Relaxed structures from a DFT study of NH3 adsorbed on Mo/Si-terminated tetragonal MoSi2(110)

They can include metastable forms and reference structures, such as a clean host or a free molecule. Learned potentials proposed many of the starting structures, and made any amorphous part.

A slab (H3Mo28NSi56), relaxed in rev-vdW-DF2 with the first 42 atoms held:
88
Lattice="12.0174 0 0 -6.0044 10.4182 0 0 0 22.5" pbc="T T F"
Si 10.746 0.245 6
Mo 8.155 0.744 6
Si 5.564 1.243 6
Si 3.021 1.733 6
Mo 0.43 2.232 6
Si 9.857 2.732 6
Si 7.314 3.222 6
Mo 4.723 3.721 6
Si 2.132 4.22 6
Si -0.411 4.71 6
Mo -3.002 5.209 6
Si 6.424 5.708 6
Si 3.881 6.198 6
Mo 1.29 6.697 6
Si -1.301 7.197 6
Si -3.844 7.686 6
Mo 5.583 8.186 6
Si 2.992 8.685 6
Si 0.449 9.175 6
Mo -2.142 9.674 6
Si -4.733 10.173 6
Mo 0 0 8.274
Si 9.426 0.499 8.274
Si 6.884 0.989 8.274
Mo 4.293 1.488 8.274
Si 1.702 1.988 8.274
Si -0.841 2.477 8.274
Mo 8.585 2.977 8.274
Si 5.994 3.476 8.274
Si 3.451 3.966 8.274
Mo 0.86 4.465 8.274
Si -1.731 4.964 8.274
Si 7.744 5.454 8.274
Mo 5.153 5.953 8.274
Si 2.562 6.452 8.274
Si 0.019 6.942 8.274
Mo -2.572 7.441 8.274
Si 6.854 7.941 8.274
Si 4.312 8.431 8.274
Mo 1.721 8.93 8.274
Si -0.871 9.429 8.274
Si -3.413 9.919 8.274
Mo 8.156 0.746 10.514
Mo 0.433 2.246 10.531
Mo 4.725 3.721 10.517
Mo 9.013 5.209 10.517
Mo 1.288 6.684 10.531
Mo 5.582 8.184 10.514
Mo -2.142 9.674 10.515
Si 10.745 0.243 10.566
Si 5.565 1.243 10.569
Si 3.023 1.733 10.568
Si 9.854 2.732 10.568
Si 7.313 3.221 10.57
Si 2.134 4.22 10.576
Si -0.414 4.71 10.577
Si 6.426 5.709 10.569
Si 3.884 6.198 10.568
Si -1.303 7.197 10.568
Si -3.844 7.687 10.569
Si 2.992 8.686 10.567
Si 0.449 9.176 10.566
Si -4.733 10.171 10.566
Mo 4.292 1.486 12.722
Mo 8.585 2.972 12.723
Mo 5.155 5.958 12.721
Mo -2.572 7.445 12.721
Mo 1.721 8.932 12.716
Mo 6.012 10.414 12.715
Si 9.402 0.498 12.828
Si 6.906 0.987 12.824
Si 1.679 1.961 12.82
Si -0.829 2.451 12.818
Si 5.972 3.478 12.832
Si 3.494 3.964 12.816
Mo 0.86 4.462 12.784
Si -1.771 4.968 12.818
Si 7.767 5.452 12.832
Si 2.549 6.476 12.819
Si 0.04 6.967 12.818
Si 6.832 7.942 12.822
Si 4.336 8.43 12.828
Si -0.894 9.432 12.827
Si -3.39 9.917 12.828
N 0.869 4.465 15.109
H 1.652 3.919 15.48
H 0.008 4.063 15.492
H 0.957 5.42 15.469

A slab (H3Mo28NSi56), relaxed in rev-vdW-DF2 with the first 42 atoms held:
88
Lattice="12.0174 0 0 -6.0044 10.4182 0 0 0 22.5" pbc="T T F"
Si 10.746 0.245 6
Mo 8.155 0.744 6
Si 5.564 1.243 6
Si 3.021 1.733 6
Mo 0.43 2.232 6
Si 9.857 2.732 6
Si 7.314 3.222 6
Mo 4.723 3.721 6
Si 2.132 4.22 6
Si -0.411 4.71 6
Mo -3.002 5.209 6
Si 6.424 5.708 6
Si 3.881 6.198 6
Mo 1.29 6.697 6
Si -1.301 7.197 6
Si -3.844 7.686 6
Mo 5.583 8.186 6
Si 2.992 8.685 6
Si 0.449 9.175 6
Mo -2.142 9.674 6
Si -4.733 10.173 6
Mo 0 0 8.274
Si 9.426 0.499 8.274
Si 6.884 0.989 8.274
Mo 4.293 1.488 8.274
Si 1.702 1.988 8.274
Si -0.841 2.477 8.274
Mo 8.585 2.977 8.274
Si 5.994 3.476 8.274
Si 3.451 3.966 8.274
Mo 0.86 4.465 8.274
Si -1.731 4.964 8.274
Si 7.744 5.454 8.274
Mo 5.153 5.953 8.274
Si 2.562 6.452 8.274
Si 0.019 6.942 8.274
Mo -2.572 7.441 8.274
Si 6.854 7.941 8.274
Si 4.312 8.431 8.274
Mo 1.721 8.93 8.274
Si -0.871 9.429 8.274
Si -3.413 9.919 8.274
Mo 8.145 0.746 10.511
Mo 0.43 2.236 10.52
Mo 4.718 3.723 10.512
Mo -3.003 5.213 10.513
Mo 1.289 6.695 10.512
Mo 5.581 8.181 10.52
Mo -2.146 9.674 10.514
Si 10.738 0.246 10.584
Si 5.569 1.243 10.576
Si 3.022 1.733 10.568
Si 9.851 2.722 10.576
Si 7.314 3.221 10.563
Si 2.13 4.22 10.567
Si -0.413 4.708 10.566
Si 6.425 5.705 10.572
Si 3.88 6.2 10.567
Si -1.298 7.198 10.571
Si -3.843 7.687 10.57
Si 2.991 8.695 10.575
Si 0.45 9.176 10.564
Si -4.733 10.172 10.561
Mo 4.295 1.49 12.721
Mo 8.581 2.986 12.714
Mo 0.86 4.466 12.721
Mo 5.151 5.949 12.724
Mo -2.568 7.442 12.723
Mo 1.718 8.921 12.714
Mo -5.98 10.412 12.71
Si 1.684 1.989 12.822
Si -0.833 2.451 12.825
Si 5.975 3.474 12.806
Si 3.477 3.964 12.816
Si -1.752 4.962 12.812
Si 7.773 5.449 12.827
Si 2.54 6.451 12.815
Si 0.051 6.944 12.825
Si 6.834 7.936 12.821
Si 4.329 8.457 12.821
Si -0.89 9.436 12.811
Si -3.386 9.92 12.828
Si 6.944 0.979 12.862
Si 9.413 0.503 13.095
N 9.579 0.472 15.147
H 10.223 1.208 15.471
H 3.928 9.978 15.468
H 8.65 0.634 15.558
